Relaxed structures: P63/mmc V2GaC(0001) on P63/mmc NbSe2(0001)

4 cells of V2GaC(0001) on 3 of NbSe2(0001), with [2-1-10] along [1-100]; the film is strained by +3.1% and +3.1% in the plane and −2.5% along its normal. The learned potential PET-MAD placed the film on the substrate, for up to three pairs of terminations. DFT then relaxed up to 6 Å on each side of the interface, with the rest of the substrate held and the rest of the film rigid, and the same atoms of each slab alone.

The interface (8 C, 8 Ga, 6 Nb, 12 Se and 16 V atoms), relaxed in r2SCAN+rVV10:
50
Lattice="0 6.0043 0 -5.1999 -3.0021 0 0 0 35.84" pbc="T T F"
Se -1.742 -1 6.854
Se -3.475 2.002 6.854
Se -0.009 2.002 6.854
Nb -3.472 0.002 8.521
Nb -0.006 0.002 8.521
Nb -1.739 3.004 8.521
Se -1.739 -0.996 10.171
Se -3.472 2.007 10.171
Se -0.006 2.007 10.171
Se -3.459 -1.997 13.16
Se -5.193 1.003 13.155
Se -1.725 1.004 13.153
Nb -3.454 0.047 14.799
Nb -0.029 -0.015 14.799
Nb -1.692 2.979 14.8
Se -3.461 -1.996 16.338
Se -5.191 1.003 16.586
Se -1.722 1.005 16.624
V -3.497 0.971 18.616
V -0.862 2.554 18.614
V -0.813 5.486 18.618
V -3.457 4.007 18.717
C -2.571 -0.492 19.635
C -0.005 1.016 19.634
C -2.596 2.484 19.633
C -5.189 1.006 19.717
V -4.325 -0.493 20.73
V -1.725 1.002 20.712
V -4.325 2.503 20.73
V -1.719 4.004 20.729
Ga -0.862 -0.494 22.783
Ga -3.452 1.001 22.784
Ga -0.863 2.495 22.783
Ga -3.457 4.004 22.782
V -4.322 -0.496 24.824
V -1.722 1.005 24.824
V -4.322 2.507 24.824
V -1.722 4.008 24.824
C -5.189 -1.996 25.883
C -2.589 -0.495 25.883
C -5.189 1.006 25.883
C -2.589 2.507 25.883
V -3.453 1.006 26.94
V -0.853 2.507 26.94
V -3.453 4.008 26.94
V -0.853 5.509 26.94
Ga -4.312 -0.494 28.975
Ga -1.712 1.007 28.975
Ga -4.312 2.508 28.975
Ga -1.712 4.009 28.975

The strained slab of P63/mmc V2GaC(0001) alone (8 C, 8 Ga and 16 V atoms), relaxed in r2SCAN+rVV10:
32
Lattice="0 6.0043 0 -5.1999 -3.0021 0 0 0 24" pbc="T T F"
V -3.454 0.996 6.859
V -0.854 2.497 6.859
V -3.454 3.998 6.859
V -0.854 5.499 6.859
C -5.189 -2.008 7.83
C -2.589 -0.507 7.83
C -5.189 0.994 7.83
C -2.589 2.495 7.83
V -4.323 -0.51 8.915
V -1.723 0.992 8.915
V -4.323 2.493 8.915
V -1.723 3.994 8.915
Ga -3.456 0.991 10.974
Ga -0.856 2.493 10.974
Ga -3.456 3.994 10.974
Ga -0.856 5.495 10.974
V -4.321 -0.508 13.012
V -1.721 0.994 13.012
V -4.321 2.495 13.012
V -1.721 3.996 13.012
C -5.188 -2.008 14.072
C -2.588 -0.507 14.072
C -5.188 0.994 14.072
C -2.588 2.495 14.072
V -3.452 0.994 15.128
V -0.852 2.495 15.128
V -3.452 3.996 15.128
V -0.852 5.497 15.128
Ga -4.311 -0.506 17.163
Ga -1.712 0.995 17.163
Ga -4.311 2.496 17.163
Ga -1.712 3.997 17.163
